Relaxed structures: amorphous Si76N24 at 2.589 g/cm³

A learned potential made each cell by melting and quenching, and DFT then relaxed it at 0 K.

A cell of the glass, at a fixed density (24 N and 76 Si atoms), relaxed in r2SCAN+rVV10:
100
Lattice="11.6585 0 0 0 11.6585 0 0 0 11.6585" pbc="T T T"
Si 7.711 5.484 0.17
Si 1.393 8.079 0.342
Si 3.281 9.455 0.416
Si 0.94 0.45 0.508
Si 1.289 4.184 0.718
Si 5.927 4.168 0.918
Si 9.861 10.304 0.887
Si 8.153 1.854 1.073
Si 9.039 8.178 1.157
Si 6.928 9.122 1.18
Si 4.815 0.78 1.417
Si 0.407 10.039 1.419
Si 11.638 2.411 1.542
Si 4.435 5.879 1.671
Si 2.076 6.135 1.793
Si 8.615 0.039 2.33
Si 5.488 7.832 2.398
Si 8.374 5.204 2.502
Si 6.451 10.932 2.574
Si 7.114 3.213 2.713
Si 3.667 9.276 2.791
Si 3.781 1.732 3.292
Si 10.093 7.675 3.292
Si 10.577 11.426 3.445
Si 2.061 7.756 3.474
Si 0.219 9.172 3.548
Si 10.486 5.373 3.588
Si 6.983 6.654 3.821
Si 11.494 1.885 3.864
Si 1.189 4.758 3.887
Si 5.025 5.311 4.049
N 5.86 10.733 4.184
Si 4.19 11.233 4.199
Si 1.952 2.59 4.513
Si 5.369 2.966 4.493
Si 8.568 7.972 5.06
N 8.169 9.671 5.284
Si 9.505 10.77 5.358
Si 6.545 10.101 5.644
Si 2.113 7.421 5.742
Si 0.558 10.035 5.704
Si 10.169 2.041 5.942
Si 10.11 5.036 5.909
Si 4.227 6.415 5.913
N 4.002 11.374 5.946
N 9.114 0.658 6.07
N 5.325 2.478 6.23
N 9.264 3.494 6.233
Si 0.874 5.455 6.163
N 1.964 9.104 6.215
N 10.659 9.977 6.392
N 1.267 11.49 6.351
Si 2.707 10.589 6.745
N 6.583 11.469 6.692
Si 5.154 0.769 6.776
Si 5.555 8.146 6.85
N 4.164 5.034 7.023
Si 9.216 6.87 7.052
N 6.924 4.682 7.322
Si 8.022 0.412 7.398
N 11.211 2 7.364
Si 5.374 3.888 7.366
Si 8.21 3.543 7.649
Si 0.698 0.725 7.699
Si 2.572 4.887 7.736
Si 7.05 6.394 7.844
N 7.53 1.934 8.129
Si 10.407 10.161 8.083
N 3.124 10.416 8.393
N 8.787 10.821 8.359
N 4.87 0.856 8.484
N 2.045 1.39 8.563
Si 4.001 8.882 8.586
Si 10.742 2.877 8.809
Si 10.407 7.94 8.827
N 11.567 11.252 8.766
N 9.356 3.969 8.86
Si 2.742 6.902 9.032
Si 2.025 3.076 9.143
N 5.361 3.422 9.06
Si 3.358 0.322 9.161
Si 6.09 1.87 9.196
N 0.427 3.825 9.277
Si 0.665 7.218 9.964
Si 8.481 10.253 9.975
N 10.422 1.762 10.099
Si 6.633 6.875 10.18
Si 11.1 0.202 10.323
Si 9.429 4.612 10.53
Si 0.091 5.028 10.528
Si 8.764 7.97 10.468
Si 4.744 4.034 10.562
Si 5.089 8.847 10.64
Si 4.216 6.26 10.788
N 9.837 10.845 10.907
Si 6.518 10.603 11.016
Si 2.914 2.891 11.299
Si 6.367 1.218 11.435
Si 3.155 0.211 11.52
Si 9.955 2.608 11.579

A cell of the glass, at a fixed density (24 N and 76 Si atoms), relaxed in r2SCAN+rVV10:
100
Lattice="11.6585 0 0 0 11.6585 0 0 0 11.6585" pbc="T T T"
Si 9.586 0.038 0.203
N 3.204 9.375 0.205
Si 11.375 8.621 0.281
Si 7.974 4.184 0.614
Si 0.042 2.679 0.653
Si 6.201 5.83 0.862
Si 8.399 9.998 1.2
Si 6.271 10.944 1.194
Si 4.492 4.511 1.83
Si 1.395 5.421 1.846
Si 8.588 6.57 1.794
Si 3.277 8.72 1.815
Si 10.623 1.087 1.968
Si 2.873 1.419 1.995
Si 1.459 3.222 2.442
Si 3.314 6.466 2.457
Si 6.59 7.324 2.57
Si 11.237 8.411 2.581
Si 5.409 9.314 2.58
Si 1.092 0.067 2.706
Si 7.58 3.063 2.711
N 9.597 5.694 2.914
Si 6.492 0.905 3.002
Si 11.301 6.207 3.094
Si 1.521 9.47 3.13
Si 9.442 9.684 3.408
Si 9.66 2.352 3.659
Si 4.281 1.152 3.785
N 5.531 9.785 4.236
N 7.391 0.15 4.362
Si 6.248 4.237 4.375
Si 0.165 2.884 4.467
N 8.228 9.046 4.524
Si 5.885 6.541 4.622
Si 9.206 5.679 4.672
Si 3.566 6.808 4.765
Si 7.035 10.213 4.949
Si 0.829 0.654 4.99
Si 4.231 10.737 4.966
Si 2.619 8.975 5.108
Si 4.376 3.033 5.191
Si 10.687 10.735 5.217
Si 8.557 1.118 5.256
Si 7.916 7.479 5.262
Si 11.335 6.426 5.421
Si 2.948 4.795 5.915
Si 7.838 4.075 6.087
Si 0.574 4.374 6.248
N 9.473 11.614 6.17
N 7.824 2.289 6.319
Si 11.625 8.675 6.373
N 1.709 8.974 6.602
N 6.776 10.106 6.671
Si 2.308 0.507 6.898
N 8.185 7.633 6.953
Si 5.3 10.938 7.031
Si 4.277 1.878 7.249
Si 9.926 4.471 7.376
N 5.667 0.875 7.652
Si 7.602 9.066 7.747
Si 7.19 1.768 7.833
Si 2.55 9.989 7.768
Si 9.511 11.367 7.873
Si 9.151 6.603 8.02
N 4.291 9.894 7.996
Si 3.758 4.624 8.125
Si 6.836 4.894 8.273
N 9.078 9.759 8.293
Si 10.397 8.583 8.42
N 11.177 11.483 8.405
Si 0.73 1.1 8.499
Si 0.499 3.389 8.482
N 8.379 0.772 8.621
N 4.066 2.946 8.587
N 5.201 5.508 8.6
N 7.007 3.235 8.799
N 7.889 6.049 9.117
N 6.583 8.6 9.098
N 1.81 9.682 9.303
Si 4.942 9.111 9.386
Si 0.1 10.135 9.439
Si 10.063 3.45 9.487
Si 1.948 4.749 9.714
N 3.796 7.787 9.748
Si 4.633 6.293 10.091
Si 7.323 7.356 10.121
Si 8.829 1.483 10.159
Si 4.555 2.697 10.288
Si 6.929 2.822 10.545
Si 2.416 8.565 10.518
Si 1.211 1.136 10.836
N 6.026 6.728 11.043
N 1.006 7.693 11.142
Si 3.65 4.546 11.313
Si 0.745 5.951 11.312
Si 4.477 10.504 11.299
Si 3.454 0.975 11.396
Si 10.369 4.494 11.502
Si 0.046 10.892 11.588
Si 9.051 8.045 11.652

A cell of the glass, at a fixed density (24 N and 76 Si atoms), relaxed in r2SCAN+rVV10:
100
Lattice="11.6585 0 0 0 11.6585 0 0 0 11.6585" pbc="T T T"
N 4.865 5.876 0.019
Si 10.743 7.519 0.14
Si 2.033 7.703 0.063
N 3.924 1.223 0.186
Si 5.661 1.039 0.432
Si 3.405 4.95 0.379
N 7.762 6.103 0.45
N 10.678 5.881 0.694
N 2.095 6.065 0.652
Si 11.163 2.161 0.857
Si 7.733 10.597 0.85
N 6.083 11.045 0.889
Si 8.932 3.03 0.956
Si 1.222 10.707 0.981
Si 6.152 5.98 1.207
N 1.691 8.924 1.306
Si 4.803 9.929 1.264
Si 9.122 5.472 1.414
N 7.836 8.801 1.421
Si 2.786 0.822 1.519
Si 0.593 5.584 1.509
N 10.715 8.462 1.632
Si 8.926 0.691 1.837
N 3.851 4.061 1.771
Si 11.162 0.158 2.063
Si 6.148 8.197 2.14
Si 0.548 3.5 2.293
Si 6.234 2.047 2.519
Si 2.716 2.958 2.502
Si 5.419 4.197 2.546
Si 0.581 8.29 2.519
Si 9.26 8.3 2.544
N 8.991 6.582 2.826
N 0.721 6.615 2.918
Si 3.648 10.919 3.003
N 11.369 0.139 3.841
Si 8.17 1.621 3.779
N 0.691 9.226 3.931
N 9.443 9.33 3.935
Si 4.806 0.927 4.039
Si 8.898 5.866 4.423
Si 10.969 10.175 4.444
Si 11.582 3.475 4.518
Si 0.875 5.772 4.465
Si 6.178 8.415 4.488
Si 2.225 9.891 4.539
Si 2.947 2.18 4.622
Si 9.271 3.572 4.568
Si 0.776 1.237 4.773
Si 5.223 4.702 4.803
Si 8.124 9.537 5.185
Si 6.803 6.298 5.314
Si 3.056 5.593 5.41
Si 7.921 0.143 5.624
Si 4.179 9.041 5.654
Si 10.749 6.501 5.815
Si 5.765 0.777 6.088
N 10.867 10.141 6.136
Si 1.864 11.404 6.309
Si 6.102 3.075 6.409
Si 2.814 3.596 6.55
Si 8.481 3.173 6.717
Si 10.971 8.552 6.857
Si 3.434 7.289 6.972
Si 4.139 11.042 6.966
Si 9.311 1.015 7.257
Si 11.469 11.388 7.427
Si 8.066 8.521 7.461
Si 7.118 6.366 7.616
Si 0.86 3.58 7.738
Si 10.884 5.361 7.913
Si 1.409 8.092 7.923
Si 4.627 3.645 8.112
N 9.702 8.565 8.073
Si 8.693 4.747 8.41
Si 4.904 6.077 8.402
Si 0.634 1.513 8.795
Si 0.488 9.914 9.102
Si 4.974 10.766 9.128
Si 8.163 1.207 9.282
Si 6.804 9.389 9.296
N 4.664 2.463 9.418
Si 0.68 6.509 9.45
Si 9.993 9.224 9.646
Si 5.883 1.221 9.72
N 2.062 1.146 9.863
Si 1.348 4.355 9.918
Si 8.893 3.227 10.238
Si 11.185 2.847 10.312
Si 8.442 10.793 10.302
Si 3.317 2.181 10.506
Si 4.885 7.123 10.466
N 6.447 8.073 10.534
Si 1.802 11.171 10.485
N 9.418 7.986 10.819
N 3.431 8.092 10.767
Si 3.712 9.848 10.844
N 2.746 3.809 10.867
N 0.512 7.608 10.868
Si 7.858 7.708 11.478

A cell of the glass, at a fixed density (24 N and 76 Si atoms), relaxed in r2SCAN+rVV10:
100
Lattice="11.6585 0 0 0 11.6585 0 0 0 11.6585" pbc="T T T"
Si 10.404 3.646 0.074
Si 2.382 5.586 0.14
Si 5.147 6.542 0.126
Si 0.876 0.337 0.312
N 3.994 2.772 0.315
N 6.047 5.031 0.341
N 5.498 0.558 0.535
Si 2.301 3.328 0.513
Si 7.146 11.638 0.575
N 8.316 1.265 0.691
Si 11.206 10.189 0.896
N 7.617 8.178 1.117
Si 5.214 3.709 1.225
Si 1.803 9.128 1.286
Si 8.949 7.046 1.551
N 5.117 9.698 1.632
N 4.558 7.019 1.715
Si 4.669 11.397 1.868
Si 2.323 11.399 2.027
Si 3.941 8.572 2.129
N 7.331 10.91 2.148
Si 9.198 1.363 2.248
Si 3.362 5.794 2.178
Si 6.714 9.262 2.164
Si 10.414 3.41 2.359
N 4.228 4.328 2.516
Si 1.078 3.6 2.655
Si 7.007 3.334 2.758
Si 8.718 5.012 2.801
Si 10.22 10.955 2.985
Si 0.822 7.916 3.165
Si 10.16 8.031 3.29
N 7.787 1.763 3.426
N 5.224 0.325 3.474
Si 6.932 0.173 3.576
N 9.371 9.556 3.617
Si 1.64 5.761 3.66
N 6.633 8.751 3.812
N 3.808 8.705 3.87
Si 4.562 3.953 4.194
N 6.261 3.979 4.202
Si 2.034 11.583 4.334
N 8.492 5.569 4.47
Si 1.006 2.325 4.635
Si 2.247 9.128 4.603
Si 8.012 9.446 4.682
Si 4.223 0.755 4.866
N 4.023 2.473 4.932
Si 5.227 8.548 4.853
N 7.579 11.077 4.99
Si 11.386 11.527 5.019
Si 9.284 6.957 5.148
Si 8.324 2.296 5.204
Si 7.455 4.501 5.36
Si 10.577 2.025 5.55
Si 3.141 5.315 5.455
N 8.324 8.274 5.895
Si 2.706 3.049 5.974
Si 7.582 0.469 6.482
Si 10.802 6.437 6.739
Si 1.423 6.491 6.661
Si 4.434 6.945 6.651
Si 2.504 8.64 6.839
Si 5.266 0.301 7.001
Si 6.54 5.731 7.119
Si 11.454 10.585 7.208
Si 7.495 8.042 7.421
Si 0.22 8.384 7.646
Si 10.345 2.541 7.808
Si 5.829 9.791 7.956
Si 1.852 11.591 8.001
Si 2.672 2.91 8.269
Si 10.457 4.794 8.315
N 4.255 6.95 8.436
Si 9.626 10.992 8.627
Si 4.824 1.963 8.713
Si 5.839 4.132 8.747
Si 0.698 1.836 8.757
Si 1.065 5.45 8.796
Si 8.537 1.404 8.909
N 2.561 4.541 8.915
Si 3.989 5.44 9.272
Si 7.401 10.94 9.32
Si 8.785 8.035 9.443
Si 4.63 8.318 9.479
Si 8.844 5.741 9.771
Si 0.707 8.659 9.868
Si 10.36 9.618 10.421
Si 2.541 11.555 10.354
Si 2.771 9.284 10.638
Si 7.09 4.393 10.695
Si 0.609 6.588 10.808
N 5.757 7.821 10.779
N 3.78 6.037 10.869
Si 4.417 1.329 11.03
Si 0.539 2.378 11.015
N 7.314 10.415 11.021
Si 8.515 2.476 11.059
Si 7.27 8.639 11.098
Si 10.226 5.951 11.572

A cell of the glass, at a fixed density (24 N and 76 Si atoms), relaxed in r2SCAN+rVV10:
100
Lattice="11.6585 0 0 0 11.6585 0 0 0 11.6585" pbc="T T T"
Si 7.191 2.795 0.307
Si 9.755 6.004 0.324
Si 0.225 7.111 0.257
N 9.894 9.297 0.397
N 10.13 1.547 0.516
Si 8.218 9.25 0.765
Si 3.875 7.045 0.942
Si 7.475 6.479 0.968
N 0.249 11.05 0.984
Si 1.105 4.043 1.242
Si 3.106 0.894 1.382
Si 11.121 9.582 1.531
Si 3.848 10.367 1.535
N 7.413 8.051 1.711
N 0.334 8.088 1.773
N 7.861 10.568 1.864
Si 6.198 11.195 1.864
Si 10.662 4.755 2.099
Si 2.735 5.397 2.177
Si 1.113 0.178 2.309
Si 10.171 1.774 2.279
N 4.642 7.638 2.534
Si 7.878 3.389 2.57
N 9.665 3.406 2.57
Si 6.078 8.577 2.667
Si 4.68 4.25 2.834
N 0.087 1.447 2.936
Si 6.739 5.331 2.905
N 10.432 9.993 3.019
Si 4.143 2.02 3.112
Si 8.934 10.786 3.246
N 9.115 0.827 3.322
Si 0.505 7.191 3.276
N 11.018 5.873 3.428
N 2.116 6.559 3.367
N 1.369 10.645 3.583
Si 2.978 9.93 3.663
Si 3.405 7.647 3.84
Si 5.797 0.617 3.929
Si 7.863 1.731 4.183
Si 11.624 9.907 4.258
Si 0.508 1.978 4.573
N 0.266 8.262 4.653
Si 7.071 8.924 4.784
N 8.426 10.058 4.765
Si 2.765 2.408 4.984
Si 6.805 6.52 5.023
Si 4.16 4.336 5.088
Si 10.631 5.579 5.134
Si 4.385 10.904 5.276
N 11.033 10.712 5.64
Si 4.415 6.602 5.685
Si 11.135 3.458 5.979
Si 8.494 5.162 5.964
Si 8.79 2.839 6.096
Si 11.29 7.583 6.159
Si 9.505 10.133 6.184
Si 0.39 0.314 6.273
Si 2.83 0.491 6.471
Si 5.82 9.571 6.569
N 9.864 8.5 6.703
Si 5.289 3.541 6.973
N 8.887 11.136 7.49
Si 7.102 11.158 7.698
Si 1.089 3.354 7.841
Si 3.238 6.486 7.762
N 11.451 0.562 7.908
Si 5.919 1.471 7.855
Si 3.271 4.153 8.042
Si 8.989 7.844 8.05
Si 6.63 7.932 8.044
Si 7.978 2.462 8.243
Si 0.982 7.164 8.177
Si 8.764 5.566 8.31
Si 6.766 4.423 8.643
Si 9.932 0.28 8.687
Si 3.076 11.615 8.741
Si 1.086 1.211 8.935
Si 4.768 7.417 9.222
N 9.102 1.657 9.334
Si 0.445 5.086 9.285
N 9.256 8.746 9.478
Si 4.293 9.717 9.644
Si 4.581 1.385 9.786
Si 6.466 10.709 9.91
Si 9.982 4.63 10.12
Si 0.919 8.548 10.201
Si 7.619 8.726 10.208
N 10.427 11.197 10.176
Si 3.575 3.46 10.256
Si 10.458 9.499 10.401
N 0.756 1.432 10.64
Si 5.731 4.21 10.764
Si 9.263 2.485 10.901
Si 1.818 5.497 11.18
Si 5.609 6.456 11.197
Si 11.229 0.43 11.422
Si 6.105 0.751 11.487
Si 2.997 8.998 11.475
Si 1.976 2.319 11.568

A cell of the glass, at a fixed density (24 N and 76 Si atoms), relaxed in r2SCAN+rVV10:
100
Lattice="11.6585 0 0 0 11.6585 0 0 0 11.6585" pbc="T T T"
Si 9.167 0.117 0.225
N 3.554 2.529 0.296
Si 2.46 5.938 0.26
Si 11.514 11.12 0.318
N 6.172 3.512 0.505
Si 0.902 4.351 0.847
N 4.005 5.246 0.789
Si 3.716 9.607 0.911
Si 1.918 8.114 1.074
Si 5.609 8.266 1.162
Si 8.933 5.42 1.653
Si 3.523 1.619 1.774
Si 9.504 7.83 1.758
Si 6.192 3.03 2.16
Si 8.231 0.752 2.35
Si 4.48 5.555 2.392
N 8.781 9.342 2.429
N 5.092 1.784 2.471
N 5.192 7.123 2.451
Si 7.06 9.597 2.471
N 7.769 2.437 2.605
Si 0.105 8.361 2.649
Si 3.219 11.087 2.574
Si 0.731 11.246 2.56
N 6.854 11.333 2.577
N 5.658 4.432 3.029
Si 1.538 4.529 3.065
N 0.449 1.174 3.23
Si 1.867 2.233 3.282
N 11.344 10.007 3.263
Si 5.409 0.343 3.369
Si 8.702 3.719 3.41
N 3.007 5.54 3.417
N 9.473 0.402 3.522
Si 9.663 10.305 3.636
N 10.259 3.164 3.923
N 6.426 9.052 4.02
Si 5.418 7.67 4.066
Si 10.68 1.492 4.171
Si 10.03 6.589 4.32
Si 11.26 4.606 4.35
Si 6.084 4.622 4.7
Si 0.571 7.373 4.679
N 3.851 8.02 4.748
N 7.764 4.155 4.84
Si 2.749 6.652 4.755
N 5.973 6.327 5.023
N 8.869 9.946 5.148
Si 2.745 1.746 5.324
Si 7.12 9.95 5.37
Si 6.181 0.418 5.622
N 11.031 1.261 5.892
Si 4.303 3.416 6.053
Si 3.806 9.026 6.216
Si 9.03 7.021 6.397
Si 0.206 8.882 6.358
Si 2.822 11.304 6.411
Si 8.31 3.876 6.533
Si 0.555 4.413 6.455
Si 9.654 9.234 6.536
Si 0.797 2.095 6.567
Si 6.69 6.772 6.559
Si 2.799 5.127 6.844
Si 7.703 1.639 6.955
Si 6.057 8.903 7.15
Si 9.862 0.994 7.206
Si 4.641 0.711 7.39
Si 10.269 5.31 7.406
N 4.652 2.491 7.514
Si 2.664 7.511 7.619
Si 1.036 10.489 7.764
Si 6.85 5.023 7.98
Si 0.292 7.174 7.959
Si 10.232 10.628 8.307
Si 5.527 3.327 8.763
Si 0.909 2.058 8.922
Si 10.267 2.427 9.057
Si 2.942 4.626 9.232
Si 6.987 1.628 9.321
Si 6.514 9.586 9.359
Si 2.248 9.429 9.481
Si 5.348 11.612 9.483
N 1.9 3.319 9.624
Si 9.789 4.646 9.559
Si 3.596 7.425 9.688
N 4.48 4.102 9.894
Si 7.604 5.967 10.035
Si 8.725 10.116 10.131
N 2.624 6.055 10.191
Si 11.139 7.23 10.227
Si 5.806 7.617 10.538
Si 1.382 0.563 10.66
Si 3.427 11.019 10.688
Si 8.748 2.139 10.754
Si 9.065 7.905 10.898
Si 0.609 9.038 11.081
Si 1.947 2.701 11.287
Si 4.605 3.858 11.58
Si 7.692 4.223 11.615
Si 10.715 5.337 11.62
